Relaxed surfaces of BiNb3O16Na9K3 (R3m)

Miller indices refer to the conventional cell with roughly a = 13.3 Å, c = 8.3 Å. A slab's termination, or an adsorbate's site, needn't be the most stable one. Unless it was free, the lattice is the bulk crystal's, which may come from another functional.

A (02-21) slab (3 Bi, 9 K, 27 Na, 9 Nb and 48 O atoms), relaxed in r2SCAN with the first 32 atoms held:
96
Lattice="9.61 0 0 -0.0382 9.6099 0 0 0 28.0801" pbc="T T F"
O 8.59 1.016 12.644
O 0.888 8.687 12.585
O 3.081 1.118 12.79
O 1.107 3.142 12.781
O 8.466 6.525 12.79
O 6.434 8.491 12.781
Na 6.118 1.233 12.89
Nb 1.234 1.255 12.9
Na 8.363 3.487 12.89
Na 1.207 6.084 12.892
Na 3.492 8.379 12.892
Nb 8.322 8.371 12.9
Na 3.558 3.576 12.979
Na 6.01 6.038 12.979
O 3.632 5.954 13.197
O 5.912 3.684 13.324
O 1.132 1.111 14.746
O 8.466 8.473 14.746
Na 1.313 3.567 15.233
Nb 6.039 3.557 15.211
Na 6.01 8.283 15.233
Na 1.207 8.37 15.186
K 3.597 0.961 15.252
O 5.937 1.71 15.348
O 7.886 3.666 15.348
O 1.522 5.946 15.316
Bi 3.579 6.007 15.254
K 8.625 6.009 15.252
O 3.632 8.064 15.316
K 8.402 1.203 15.495
O 3.785 3.812 15.451
O 5.775 5.809 15.451
O 3.691 1.921 7.871
O 7.666 5.911 7.871
O 3.825 5.762 8.014
Na 1.219 1.378 8.082
Na 5.979 1.464 8.074
Na 8.132 3.625 8.074
Na 1.356 6.088 8.114
Na 3.489 8.23 8.114
Na 8.199 8.385 8.082
O 1.683 3.872 8.185
O 5.646 3.948 8.18
O 5.707 7.911 8.185
O 8.403 1.202 8.351
Nb 3.564 3.71 8.394
Nb 5.876 6.031 8.394
O 1.08 8.496 8.535
O 3.606 3.608 10.246
O 5.978 5.989 10.246
K 3.832 1.139 10.374
Bi 8.379 1.226 10.411
K 8.448 5.773 10.374
Nb 1.185 8.392 10.405
O 6.33 1.168 10.55
O 8.429 3.275 10.55
Na 1.179 3.498 10.465
Na 6.021 3.575 10.548
Na 6.079 8.417 10.465
O 1.106 6.548 10.587
O 3.028 8.477 10.587
O 0.965 1.025 10.669
O 8.551 8.641 10.669
K 3.537 6.049 10.756
Na 1.257 1.266 17.451
O 5.729 3.866 17.458
O 3.792 5.795 17.469
Na 8.31 8.348 17.451
Na 5.997 1.258 17.646
O 1.671 3.63 17.551
Na 8.338 3.608 17.646
Na 1.281 5.954 17.614
O 5.948 7.924 17.551
Na 3.623 8.306 17.614
O 3.727 1.705 17.704
Nb 3.565 3.556 17.731
O 7.882 5.876 17.704
Nb 6.03 6.031 17.731
O 1.096 8.48 17.712
O 8.398 1.207 17.893
O 3.627 3.729 19.592
O 5.857 5.968 19.592
Nb 1.127 8.449 19.556
Na 1.221 3.359 19.822
Na 6.055 3.541 19.835
Na 6.218 8.375 19.822
Bi 8.427 1.178 19.891
O 0.994 6.637 19.929
O 2.939 8.59 19.929
O 0.944 0.929 20.039
O 8.646 8.662 20.039
O 6.386 1.071 20.148
O 8.526 3.219 20.148
K 3.747 1.283 20.444
K 8.304 5.858 20.444
K 3.471 6.114 20.488

A (11-20) slab (2 Bi, 6 K, 18 Na, 6 Nb and 32 O atoms), relaxed in r2SCAN:
64
Lattice="8.3115 0 0 2.7999 7.8724 0 0 0 28.9982" pbc="T T F"
K 2.339 0.094 7.603
Na 4.977 2.441 8.016
O 6.078 5.761 8.211
O 3.747 4.166 8.334
Nb 4.817 5.222 9.398
O 3.682 1.197 9.489
O 3.854 6.837 9.492
Na 2.172 3.168 9.589
Na 7.541 6.715 9.642
O 8.549 4.555 9.679
Na 7.71 0.849 9.793
O 6.232 2.863 9.775
K 10.257 5.946 10.967
O 6.032 0.193 11.136
Bi 4.846 1.91 11.096
Nb 7.705 3.796 11.098
O 6.072 5.403 11.098
Na 2.087 0.142 11.161
O 8.743 2.185 11.226
O 3.825 3.903 11.152
O 6.09 3.024 12.542
O 8.616 4.713 12.454
O 3.627 1.158 12.571
O 3.737 6.427 12.662
Na 7.567 6.819 12.728
Na 2.095 2.988 12.75
Na 7.507 0.999 12.918
Nb 4.782 4.901 12.858
O 3.705 3.996 14.13
O 6.013 5.629 14.05
K 2.18 0.038 14.341
Na 4.915 1.969 14.449
Na 2.16 5.905 14.549
K 7.735 3.974 14.657
O 6.46 0.06 14.868
O 8.769 1.693 14.948
Nb 7.538 0.965 16.14
Na 4.752 4.935 16.08
Na 7.651 6.924 16.248
O 6.493 2.49 16.336
Na 2.012 2.882 16.27
O 9.182 5.094 16.427
O 3.06 0.776 16.544
O 3.335 6.96 16.456
Na 7.642 4.078 17.837
O 5.987 6.121 17.772
O 9.381 7.839 17.846
O 8.828 1.467 17.9
O 3.276 4.129 17.862
Bi 2.09 5.846 17.902
Nb 4.949 7.733 17.9
K 4.702 2.01 18.031
Na 4.955 4.785 19.206
O 3.476 6.8 19.224
O 2.993 0.619 19.32
Na 1.985 2.779 19.356
Na 7.728 7.104 19.409
O 6.61 2.901 19.507
O 9.237 5.133 19.509
Nb 7.572 1.286 19.601
O 6.502 0.23 20.664
O 8.834 1.825 20.787
Na 10.533 6.377 20.983
K 7.894 4.031 21.395

A (13-41) slab (4 Bi, 12 K, 36 Na, 12 Nb and 64 O atoms), relaxed in r2SCAN with the first 54 atoms held:
128
Lattice="9.61 0 0 4.7287 15.2126 0 0 0 29.0325" pbc="T T F"
O 0.888 1.906 12.056
K 8.325 8.945 12.147
Na 3.492 1.516 12.25
O 6.434 1.657 12.18
Nb 8.322 1.507 12.255
K 3.52 9.098 12.454
O 10.666 9.625 12.474
O 8.552 3.726 12.724
O 3.042 3.777 12.895
Nb 10.767 11.421 12.927
Na 6.08 3.855 13.027
Nb 10.805 3.872 13.042
Na 6.042 11.424 12.951
O 12.614 11.481 13.092
O 8.514 11.587 13.236
O 10.679 5.701 13.526
Na 8.325 5.993 13.738
Bi 8.307 13.732 13.742
K 13.353 13.735 13.741
O 6.251 13.654 13.781
Na 3.52 6.049 13.851
O 10.503 13.482 13.867
O 8.466 1.02 14.039
O 5.874 6.043 14.212
Na 6.01 0.686 14.44
Na 1.207 0.783 14.424
O 3.632 0.452 14.45
Na 5.972 8.386 14.628
Na 10.778 8.457 14.56
O 8.428 8.907 14.603
O 1.094 3.152 14.749
O 3.594 8.237 14.809
O 10.46 11.024 15.091
K 3.559 2.851 15.182
O 6.396 10.775 15.215
Na 3.454 10.634 15.285
Nb 8.284 10.624 15.29
K 8.364 3.004 15.489
O 5.899 3.531 15.509
O 8.514 12.844 15.759
O 12.614 12.895 15.931
Nb 6 5.327 15.963
Na 10.885 5.329 15.986
O 7.847 5.387 16.127
Na 6.042 12.973 16.062
Nb 10.767 12.99 16.078
O 3.747 5.493 16.271
O 10.64 14.819 16.561
Bi 3.541 7.638 16.778
K 8.586 7.64 16.776
O 11.094 7.56 16.816
Na 8.286 15.111 16.774
O 5.736 7.388 16.902
Na 13.091 15.167 16.886
Na 8.717 3.244 7.932
O 1.2 3.186 8.39
O 3.707 6.292 8.386
Na 10.914 5.492 8.515
Na 6.045 5.95 8.628
O 8.409 5.351 8.721
K 8.04 14.897 9.142
Na 8.527 7.702 9.29
O 0.99 0.486 9.445
O 11.196 7.887 9.408
O 5.6 8.051 9.397
Nb 3.491 7.725 9.521
O 3.767 9.774 9.824
O 7.696 9.912 9.78
Nb 1.304 2.2 9.938
O 3.181 2.046 10.113
Na 10.916 10.015 10.058
Na 5.98 2.455 10.188
O 8.47 2.546 10.193
Nb 5.876 9.87 10.234
K 3.664 4.516 10.407
O 5.718 11.75 10.616
O 6.27 4.609 10.725
Bi 8.367 4.645 10.69
Na 13.09 12.06 10.7
O 10.549 4.397 10.927
Na 8.213 11.999 10.879
O 3.579 6.943 11.2
O 10.647 12.118 11.185
Na 5.794 14.377 11.356
O 8.392 6.555 11.462
Na 5.963 6.818 11.54
Na 10.769 6.753 11.475
O 13.134 15.022 11.532
O 8.382 14.271 11.73
Na 10.788 14.447 11.665
O 5.921 9.274 11.985
O 1.167 0.055 16.987
O 8.457 10.192 17.084
Na 10.785 9.983 17.243
Na 1.256 2.406 17.334
Na 5.955 2.351 17.538
Na 6.043 9.724 17.479
O 3.553 9.583 17.586
O 8.414 2.187 17.806
O 3.698 2.784 17.756
O 10.602 12.321 17.82
O 1.585 4.572 18.197
O 5.7 4.897 18.153
Na 8.401 4.47 18.252
Nb 3.509 4.54 18.384
K 13.046 12.038 18.544
O 5.77 12.85 18.528
Nb 5.967 14.673 18.735
O 3.61 6.705 18.756
Na 10.682 6.652 18.8
K 8.215 12.016 18.816
Na 10.715 14.523 18.859
O 8.121 6.541 19.126
Nb 6.245 6.752 19.149
O 7.796 14.648 19.075
O 13.401 14.707 19.203
O 6.04 8.551 19.463
Bi 8.405 1.532 19.705
Na 3.909 8.716 19.689
O 0.954 1.222 19.834
O 6.358 1.401 19.887
O 3.553 4.107 20.173
K 3.75 1.521 20.261
Na 1.286 3.477 20.258
Na 5.921 3.794 20.369
O 8.583 3.373 20.608
O 5.959 6.023 20.792
K 8.259 5.713 21.614

A (12-32) slab (4 Bi, 12 K, 36 Na, 12 Nb and 64 O atoms), relaxed in r2SCAN with the first 49 atoms held:
128
Lattice="9.61 0 0 -4.7668 15.1765 0 0 0 28.5819" pbc="T T F"
O 0.926 12.706 11.929
O -3.138 12.831 12.177
K -0.985 5.286 12.265
O 1.522 5.327 12.345
Bi 3.579 5.288 12.267
Nb -1.25 12.906 12.328
Na 3.53 12.901 12.318
O 5.775 5.413 12.517
O -1.106 14.692 12.808
Na 1.313 7.61 13.019
Nb 6.039 7.625 13.002
Na 1.245 15.078 13.044
O 3.785 7.307 13.149
O -1.724 7.479 13.097
Na -3.561 15.094 13.142
O 1.132 10.093 13.336
O 3.671 15.105 13.375
O 5.937 9.334 13.717
Na 8.363 2.254 13.921
Na 3.558 2.366 13.865
O 5.912 2.727 13.87
K 3.597 10.075 13.863
K -1.208 9.768 14.017
O -1.106 12.225 14.047
O 1.107 2.042 14.215
O 3.785 4.788 14.414
O 7.886 4.644 14.52
Na 1.245 12.183 14.497
Na 1.313 4.503 14.579
Nb 6.039 4.48 14.581
Na -3.561 12.252 14.569
O 3.671 12.433 14.717
O 5.731 6.645 14.972
O 1.667 6.77 15.22
K -0.947 14.402 15.307
Bi 3.617 14.403 15.31
Na -1.275 6.84 15.36
Nb 3.555 6.845 15.37
O 1.56 14.442 15.388
O -3.797 14.529 15.559
O 3.699 8.631 15.851
Nb 1.234 1.564 16.044
O 3.081 1.418 16.14
Na 6.118 1.549 16.062
Na 6.05 9.017 16.087
O 8.59 1.246 16.192
Na 1.244 9.033 16.184
O 5.937 4.032 16.378
O -1.134 9.044 16.418
Na -1.367 14.719 7.927
Na 3.572 14.746 7.88
O -3.822 15.06 7.975
O 0.977 14.266 8.201
O 2.939 1.809 8.423
Na 6.13 1.378 8.619
O 8.588 1.819 8.562
Nb 1.132 1.542 8.841
K 3.699 11.142 8.855
O 0.767 3.51 9.257
O 6.379 3.514 9.33
Na 3.722 3.788 9.3
Bi -1.374 11.382 9.281
O -3.415 11.413 9.395
Nb 8.28 3.575 9.556
O -1.187 5.447 9.663
O 1.145 11.523 9.673
Na 1.18 5.748 9.897
O 3.196 13.474 9.871
Na -3.672 13.62 9.944
Nb 1.32 13.57 9.904
Na 6.049 5.911 10.029
O -1.089 13.346 10.087
O 3.638 5.94 10.313
O 1.229 0.938 10.589
O 6.014 0.072 10.777
K 3.731 0.942 10.765
Na 3.523 8.213 10.861
Na -1.256 8.356 10.91
O 1.029 8.743 10.874
K 8.412 0.54 11.004
O 5.906 8.044 11.203
O 8.354 3.034 11.329
O -1.081 10.797 11.338
O 3.165 10.572 11.408
Nb 1.29 10.503 11.454
Na 5.934 10.558 11.471
Na 1.241 3.052 11.601
Na 5.979 3.083 11.602
O 3.636 3.298 11.759
Na -1.233 11.454 16.617
Na 3.643 11.386 16.784
O 1.145 3.25 16.856
O -3.667 11.783 16.866
O 1.15 11.297 17.02
K 8.336 3.953 17.106
O 3.669 6.152 17.122
K 3.656 3.667 17.239
Na 1.256 6.238 17.446
Na 6.068 6.199 17.359
O 3.835 13.837 17.446
Na 1.416 13.603 17.483
Nb -3.571 13.523 17.606
O -1.707 13.609 17.606
O -1.029 6.431 17.855
O 0.915 0.483 18.054
Na 3.686 0.49 18.122
O 6.439 0.627 18.273
Bi -1.153 8.417 18.31
Nb 8.358 0.654 18.495
O 6.407 8.431 18.532
O 0.977 8.633 18.561
K 3.766 8.121 18.726
Nb 1.189 10.748 18.772
Na 6.251 10.689 18.888
O 2.999 10.47 19.038
O 8.601 2.368 19.078
Na 1.226 2.607 19.056
O -0.898 10.388 19.158
O -3.701 13.028 19.414
O 1.094 12.372 19.726
Na 5.583 2.126 19.76
O 3.34 1.831 19.889
O 3.632 14.992 20.139
K -1.314 12.821 20.22
Na 1.3 14.601 20.241
Na 1.479 0.075 20.266
O 3.871 0.472 20.379
K 3.672 12.487 20.449
